Relaxed structures: Sc3Al on amorphous HfO2

The learned potential PET-MAD made the oxide and the electrode by melting and quenching. DFT then relaxed the atoms toward forces of 0.1 eV/Å.

A periodic stack of oxide and electrode (Al13Hf42O84Sc40), relaxed in r2SCAN:
179
Lattice="10.5 0 0 0 10.5 0 0 0 24.8523" pbc="T T T"
Hf 2.846 2.02 0.09
Hf 8.201 5.608 0.063
O 3.944 3.807 0.165
Hf 6.086 3.145 0.477
Hf 5.421 0.01 0.741
O 3.806 6.288 0.842
O 4.209 8.784 0.842
O 7.992 3.774 0.948
Hf 5.717 7.144 0.881
O 1.429 8.652 0.931
O 6.885 9.06 1.022
O 9.433 8.461 1.184
O 9.748 5.635 1.287
O 2.151 0.608 1.448
O 4.747 1.837 1.541
Hf 0.132 10.19 1.649
Hf 0.084 3.827 1.651
O 2.065 3.088 1.763
O 7.374 6.419 1.891
Hf 0.519 7.08 1.958
O 10.38 1.81 2.181
O 5.543 4.262 2.22
Hf 3.45 4.648 2.175
O 1.389 5.274 2.498
Hf 7.896 8.465 2.754
O 5.534 10.326 2.763
O 8.774 10.318 2.766
O 5.511 7.727 2.93
Hf 3.908 9 3.036
O 7.249 2.294 3.093
O 2.227 7.726 3.226
Hf 1.971 1.553 3.314
Hf 7.244 4.474 3.311
O 9.374 3.956 3.484
Hf 5.315 1.756 3.635
O 9.609 7.469 3.584
O 0.858 10.27 3.645
Hf 9.051 1.629 3.769
O 3.506 2.97 3.776
O 3.881 5.59 3.905
O 3.54 0.407 4.019
O 7.293 6.014 4.597
O 0.605 2.277 4.662
O 5.89 3.65 4.794
O 7.426 8.624 4.756
Hf 2.626 6.829 5.022
O 4.042 8.43 4.992
O 6.243 0.794 5.236
Hf 0.077 4.134 5.295
O 9.238 0.397 5.391
O 1.924 4.918 5.434
Hf 8.881 7.142 5.536
Hf 5.829 7.316 5.473
Hf 3.931 4.077 5.554
Hf 0.463 9.661 5.674
O 0.882 7.631 5.799
Hf 4.266 0.023 6.12
O 4.278 2.119 6.242
O 4.325 6.095 6.303
O 2.253 10.232 6.314
Sc 6.62 2.6 6.497
O 9.754 5.602 6.503
Hf 7.498 10.095 6.472
O 9.272 8.724 6.768
O 5.636 9.063 6.792
O 7.253 7.017 6.893
Sc 9.813 1.738 6.989
Sc 0.648 6.926 7.874
Al 1.582 3.546 8.118
Sc 9.215 4.368 8.189
Sc 3.894 5.657 8.337
Sc 4.219 2.301 8.354
Sc 2.014 10.384 8.374
Sc 5.118 9.514 8.834
Sc 9.627 9.676 8.751
Sc 7.6 7.128 8.886
Sc 7.596 1.415 9.052
Al 6.32 4.201 9.259
Al 10.279 2.253 9.875
Al 2.763 7.776 9.871
Sc 1.321 4.925 10.585
Sc 10.256 7.494 10.845
Al 7.212 9.451 10.754
Al 4.148 4.222 10.892
Sc 2.473 1.826 11.011
Sc 5.52 6.795 11.03
Sc 8.272 4.768 11.367
Al 1.642 9.612 11.377
Sc 6.068 2.094 11.481
Sc 9.564 0.229 11.813
Sc 4.484 9.722 11.998
Sc 2.846 6.905 12.733
Sc 10.366 2.982 12.761
Sc 8.06 7.591 12.835
Al 0.256 5.841 13.306
Sc 5.701 4.742 13.429
Sc 2.852 3.732 13.473
Sc 7.156 10.467 13.745
Sc 2.337 0.629 13.976
Al 7.705 2.871 14.024
Sc 0.268 8.812 13.974
Al 5.06 1.805 14.059
Sc 5.47 7.507 14.477
Sc 8.563 5.492 15.133
Sc 9.787 1.197 15.214
Al 2.872 8.4 15.342
Al 3.346 5.698 15.589
Sc 0.983 3.832 15.808
Sc 8.128 8.622 15.837
Al 3.59 2.377 16.14
Sc 4.998 10.059 16.286
Sc 0.517 6.933 16.498
Sc 6.032 5.058 16.616
Sc 6.632 1.897 16.652
Sc 1.736 10.433 16.923
Sc 8.851 3.579 17.739
O 7.869 8.671 17.848
Sc 9.122 0.367 17.896
O 6.664 3.544 17.888
Sc 4.276 7.353 17.95
Hf 8.333 6.66 18.206
O 5.045 9.322 18.339
O 2.499 0.919 18.517
O 5.973 6.088 18.509
O 10.31 7.05 18.555
Hf 1.167 2.474 18.753
Hf 4.426 0.76 19.221
O 9.682 2.108 19.181
O 8.375 4.96 19.425
O 4.68 2.812 19.521
Hf 6.805 9.304 19.453
O 2.098 4.16 19.569
Hf 1.304 6.104 19.559
O 3.193 6.829 19.633
Hf 6.083 4.354 19.715
O 8.809 10.152 19.839
O 8.047 7.786 20.375
O 3.34 9.683 20.449
O 6.321 0.459 20.71
Hf 8.367 1.488 20.69
O 1.669 1.92 20.753
O 7.271 3.151 20.834
O 1.109 7.864 20.841
O 5.517 8.194 20.817
Hf 3.239 3.241 20.974
Hf 9.867 8.775 20.975
O 0.278 5.323 21.222
O 4.634 4.773 21.254
Hf 8.797 4.639 21.408
Hf 3.552 7.855 21.364
O 4.039 1.405 21.609
Hf 2.265 0.231 21.796
O 9.618 2.837 21.85
O 7.082 5.641 21.838
O 0.16 10.494 21.83
Hf 6.847 7.562 22.224
O 8.197 0.847 22.646
Hf 5.861 1.093 22.699
O 8.838 8.519 22.673
O 2.68 6.324 22.761
O 2.638 3.808 22.859
O 2.724 9.01 22.932
Hf 0.999 5.087 23.2
O 4.924 7.104 23.163
Hf 10.204 1.565 23.285
O 5.731 3.089 23.284
Hf 4.518 5.008 23.282
O 9.383 5.285 23.312
O 6.284 9.632 23.346
O 1.672 1.21 23.533
O 4.261 0.819 24.09
O 7.373 7.373 24.257
Hf 8.14 9.542 24.267
O 0.374 3.342 24.463
Hf 2.723 7.721 24.5
O 6.108 5.238 24.668
O 9.697 0.318 24.777
O 6.839 1.204 24.821
O 1.198 6.356 24.762

A periodic stack of oxide and electrode (Al13Hf42O84Sc40), relaxed in r2SCAN:
179
Lattice="10.5 0 0 0 10.5 0 0 0 25.5851" pbc="T T T"
O 5.028 4.043 0.064
O 2.758 4.869 0.101
O 7.299 9.529 0.25
Hf 0.844 4.295 0.303
O 9.485 1.103 0.519
O 3.025 7.781 0.51
O 6.549 5.905 0.581
Hf 4.439 6 0.668
Hf 1.068 7.912 1.138
Hf 7.958 4.615 1.242
Hf 7.311 7.704 1.165
O 5.348 1.554 1.284
Hf 3.668 3.078 1.252
O 2.003 10.041 1.458
O 8.919 6.421 1.677
O 5.272 7.75 1.747
Hf 4.001 9.347 1.779
O 9.811 3.725 1.865
O 1.775 3.541 1.973
Hf 9.101 1.714 2.386
O 4.221 4.91 2.358
O 7.425 3.01 2.508
O 10.419 8.773 2.619
O 1.122 6.539 2.696
O 0.546 1.437 2.888
O 7.685 0.432 2.951
O 7.641 8.181 3.131
O 3.965 2.491 3.24
Hf 5.886 1.593 3.278
O 7.179 5.46 3.253
O 4.734 10.324 3.357
Hf 9.608 7.104 3.53
O 2.842 8.613 3.472
Hf 1.046 10.18 3.599
Hf 0.633 3.688 3.698
Hf 4.151 4.245 4.326
O 9.73 5.161 4.278
O 9.312 2.615 4.382
Hf 2.327 6.863 4.439
O 2.218 4.816 4.469
Hf 7.887 4.039 4.581
O 4.538 6.221 4.638
Hf 6.5 6.86 4.57
O 5.952 3.24 4.667
Hf 7.787 9.748 4.714
O 9.899 10.116 4.765
O 2.285 0.172 5.123
O 6.425 0.779 5.108
O 0.553 7.367 5.156
O 8.477 7.626 5.248
O 5.951 8.688 5.261
Hf 4.077 9.532 5.27
O 1.055 2.754 5.452
O 7.179 5.499 5.885
O 3.044 8.004 6.093
O 3.95 3.171 6.305
O 7.784 2.883 6.503
Sc 9.713 6.506 6.545
Hf 2.461 1.719 6.551
Hf 5.769 2.077 6.594
Hf 9.859 2.523 6.633
O 4.293 0.492 6.714
O 8.18 10.026 6.669
Sc 10.164 9.703 6.869
O 0.536 0.992 7.287
Sc 7.467 4.617 7.677
Sc 2.356 7.467 7.979
Sc 7.354 9.081 8.213
Sc 4.181 4.006 8.468
Sc 0.221 4.658 8.846
Sc 4.119 0.177 8.865
Sc 1.132 1.281 9.272
Sc 10.005 7.965 9.39
Sc 6.64 2.496 9.689
Sc 5.002 7.304 9.789
Al 8.978 0.128 9.936
Sc 8.1 5.661 10.278
Sc 2.497 5.152 10.922
Sc 6.307 10.235 10.931
Al 4.132 2.381 10.969
Sc 9.441 2.784 11.075
Sc 2.066 8.719 11.096
Sc 5.446 5.072 11.815
Al 10.481 6.458 11.757
Al 1.704 2.028 11.989
Sc 7.777 7.945 11.966
Al 4.843 8.107 12.482
Sc 9.82 0.045 12.707
Sc 3.778 0.218 12.839
Sc 6.656 2.057 12.97
Sc 8.1 4.888 13.228
Sc 0.547 4.201 13.415
Sc 2.574 6.58 13.664
Sc 3.83 3.498 13.837
Al 1.54 9.282 14.141
Al 6.133 6.762 14.446
Sc 9.485 7.557 14.394
Sc 7.002 9.703 14.474
Al 9.104 2.295 14.629
Sc 1.58 1.669 14.852
Al 4.027 8.711 15.106
Al 4.939 1.03 15.394
Sc 6.443 3.803 15.585
Al 10.191 10.248 15.858
Al 1.867 4.514 16.009
Sc 9.514 4.829 16.067
Sc 1.188 7.548 16.51
Sc 4.117 6.081 16.584
Al 7.005 6.308 16.914
Sc 7.542 1.146 17.033
Sc 2.616 0 17.068
Sc 4.042 2.967 17.375
Sc 8.535 8.625 17.46
Sc 0.389 2.238 17.645
Sc 5.524 9.039 17.62
Sc 7.911 3.893 18.481
O 1.093 7.188 18.531
O 1.381 0.574 18.685
Hf 1.75 5.29 18.717
O 3.721 5.758 18.666
Hf 0.54 9.166 19.172
O 7.583 1.952 19.299
O 3.893 2.95 19.426
Hf 5.487 6.239 19.443
O 1.09 3.234 19.482
O 5.1 8.317 19.549
O 8.844 8.614 19.481
Hf 8.166 0.132 19.922
O 6.381 4.322 19.862
Hf 2.442 1.663 20.063
O 9.202 4.287 20.073
Hf 5.657 2.216 20.207
O 6.272 0.212 20.666
Hf 4.453 9.782 20.733
O 1.835 5.304 20.902
O 7.156 6.559 20.908
O 0.469 8.043 20.889
O 2.362 9.966 20.868
O 10.036 10.428 20.867
Hf 8.995 7.645 21.284
Hf 0.321 3.942 21.402
O 4.031 1.348 21.506
Hf 7.716 4.513 21.468
O 4.546 6.294 21.492
O 1.575 2.317 21.913
O 6.441 2.966 21.983
O 9.362 5.804 22.079
Hf 0.869 9.568 22.248
O 9.167 3.183 22.461
O 7.623 8.522 22.541
Hf 2.773 5.741 22.582
Hf 6.009 7.142 22.62
O 4.83 8.936 22.603
O 2.231 7.669 23.041
O 3.769 3.909 23.123
O 10.028 8.177 23.11
O 6.795 5.304 23.224
Hf 3.092 1.968 23.316
O 0.978 4.941 23.316
O 10.258 0.359 23.644
Hf 5.752 3.641 23.842
O 2.299 10.368 23.764
O 7.743 0.622 23.86
O 5.024 1.678 23.934
Hf 9.774 6.223 24.052
Hf 3.573 8.656 24.15
Hf 9.062 2.205 24.19
O 4.654 6.837 24.221
Hf 8.759 9.382 24.291
O 0.534 2.586 24.799
O 8.347 7.405 24.9
O 7.271 2.792 25.097
O 9.207 4.535 25.074
Hf 6.194 0.733 25.239
Hf 0.98 0.599 25.441
O 2.781 1.84 25.435
O 0.593 6.373 25.534
O 0.048 9.173 25.497
O 4.634 9.849 25.474

A periodic stack of oxide and electrode (Al13Hf42O84Sc40), relaxed in r2SCAN:
179
Lattice="10.5 0 0 0 10.5 0 0 0 25.5549" pbc="T T T"
Hf 5.677 1.502 0.178
Hf 5.533 6.407 0.213
Hf 8.592 8.852 0.264
O 1.77 10.402 0.364
O 9.953 7.35 0.644
O 4.376 10.408 0.81
O 1.502 4.815 0.897
O 6.902 8.024 0.894
O 6.968 0.19 1.12
O 7.107 5.23 1.349
O 1.949 7.693 1.265
O 4.471 7.871 1.371
O 0.057 1.802 1.519
O 9.614 4.45 1.525
O 4.195 5.196 1.486
O 2.723 2.656 1.688
O 5.347 2.55 1.772
Hf 2.544 0.51 2.12
O 9.338 9.339 2.101
Hf 8.65 0.917 2.217
Hf 5.759 9.379 2.173
Hf 0.793 3.486 2.407
Hf 0.174 7.796 2.514
O 7.937 2.695 2.733
Hf 3.435 6.906 2.819
Hf 4.176 3.604 2.91
Hf 8.257 4.672 3.059
O 1.364 9.467 3.093
O 4.071 10.16 3.244
O 1.549 6.255 3.307
O 9.341 6.53 3.462
O 7.09 10.212 3.49
O 1.617 1.441 3.684
O 5.262 7.907 3.807
O 2.272 3.874 3.992
O 4.349 5.424 4.014
O 9.964 3.723 4.099
O 9.484 0.764 4.202
O 4.504 2.441 4.605
O 7.291 5.573 4.696
O 2.953 7.622 4.778
Hf 0.706 10.294 4.793
O 9.785 8.809 5.035
Hf 4.15 9.302 5.129
Hf 2.147 5.645 5.238
Hf 7.98 10.046 5.224
Hf 2.566 2.232 5.37
Hf 5.563 6.474 5.384
Hf 8.909 6.881 5.471
O 7.268 8.124 5.602
O 2.6 10.447 5.625
O 7.653 1.688 5.662
Hf 9.432 2.592 5.73
O 0.369 6.164 5.919
O 5.727 10.407 6.005
O 0.662 1.556 6.098
Hf 5.793 2.03 6.264
O 1.939 3.875 6.596
O 3.792 5.8 6.565
O 4.858 8.051 6.631
O 5.774 4.008 6.702
O 3.68 1.928 7.128
Sc 0.057 5.075 7.622
Sc 6.493 8.928 7.6
Sc 3.862 4.055 7.7
Sc 7.182 4.831 7.945
Sc 1.297 2.11 8.094
Sc 3.893 7.086 8.235
Al 8.916 7.268 8.63
Sc 4.243 0.661 8.725
Al 9.171 2.846 8.709
Sc 9.245 10.271 8.985
Al 6.471 7.14 9.825
Sc 6.672 2.223 10.133
Sc 1.794 5.126 10.136
Sc 1.037 8.102 10.161
Al 3.235 2.728 10.284
Al 1.984 0.293 10.553
Al 6.855 9.928 10.643
Sc 4.99 4.951 10.678
Sc 8.422 4.861 10.844
Sc 4.271 8.834 10.851
Sc 0.332 2.682 11.122
Sc 8.684 7.846 11.441
Al 3.058 6.705 12.01
Sc 9.804 10.465 12.147
Sc 4.477 0.999 12.187
Al 8.316 2.374 12.726
Sc 0.455 5.834 12.773
Sc 3.061 3.898 12.908
Al 6.037 3.574 13.043
Sc 5.867 7.1 12.995
Sc 1.903 9.157 13.273
Sc 7.086 10.165 13.568
Sc 8.252 5.106 14.201
Sc 0.119 2.89 14.294
Sc 9.49 7.926 14.48
Al 4.626 1.965 14.753
Sc 3.003 6.519 14.876
Sc 4.641 9.623 15.253
Sc 9.713 0.209 15.44
Sc 7.381 2.46 15.635
Al 2.518 3.57 15.606
Al 6.85 7.698 15.639
Sc 5.444 4.872 15.718
Al 0.366 5.476 15.707
Sc 2.106 0.74 15.893
Sc 1.235 8.174 16.683
Sc 4.425 2.161 17.455
Sc 8.294 5.803 17.497
Sc 4.589 7.475 17.599
Sc 10.247 2.821 17.774
Sc 2.564 5.125 17.877
Sc 8.716 8.967 17.921
O 0.159 8.335 18.571
O 9.788 4.9 18.764
O 3.59 3.59 18.912
O 2.867 8.573 18.906
Sc 5.365 4.745 19.109
Hf 1.289 10.003 19.124
O 4.875 1.416 19.341
O 0.917 1.671 19.312
O 9.085 2.544 19.482
Hf 4.354 9.914 19.477
O 1.82 5.754 19.637
O 5.22 7.971 19.575
O 7.852 9.266 19.728
Hf 10.497 6.676 19.859
Hf 2.795 2.139 20.033
O 6.561 3.514 20.146
Hf 7.162 7.371 20.065
Hf 8.463 4.331 20.271
Hf 3.327 6.941 20.366
O 10.318 10.173 20.683
O 2.672 0.081 20.777
Hf 10.073 1.671 20.958
Hf 5.965 1.798 21.04
O 4.628 5.514 21.137
O 1.412 7.825 21.062
O 9.204 7.672 21.181
O 5.381 10.345 21.232
O 7.808 0.992 21.404
O 10.074 5.394 21.611
O 7.362 5.717 21.591
O 4.026 2.35 21.723
O 1.306 2.672 21.72
Hf 8.642 9.579 21.745
O 3.869 8.282 21.904
O 9.087 3.16 22.075
O 6.983 8.252 22.153
Hf 2.104 9.136 22.371
O 6.43 3.024 22.699
Hf 5.788 4.886 22.666
Hf 8.706 6.625 22.887
O 9.519 0.604 23.028
Hf 5.444 9.284 22.953
Hf 0.371 3.993 23.101
O 1.365 0.338 23.277
Hf 2.985 1.583 23.266
Hf 8.012 1.855 23.487
O 3.678 10.172 23.693
O 1.915 5.109 23.813
O 8.97 8.435 23.783
O 6.483 0.404 23.852
O 1.807 8.064 24.087
O 7.213 5.755 24.198
O 9.835 5.514 24.259
O 1.67 2.675 24.424
O 4.773 5.029 24.38
O 5.002 7.952 24.446
O 9.657 2.909 24.485
O 4.176 2.389 24.66
Hf 0.324 1.067 24.933
O 7.247 2.776 25.224
Hf 1.138 6.475 25.243
Hf 3.09 4.179 25.348
Hf 3.275 8.753 25.395
O 9.089 0.328 25.548
Hf 8.38 4.446 25.505
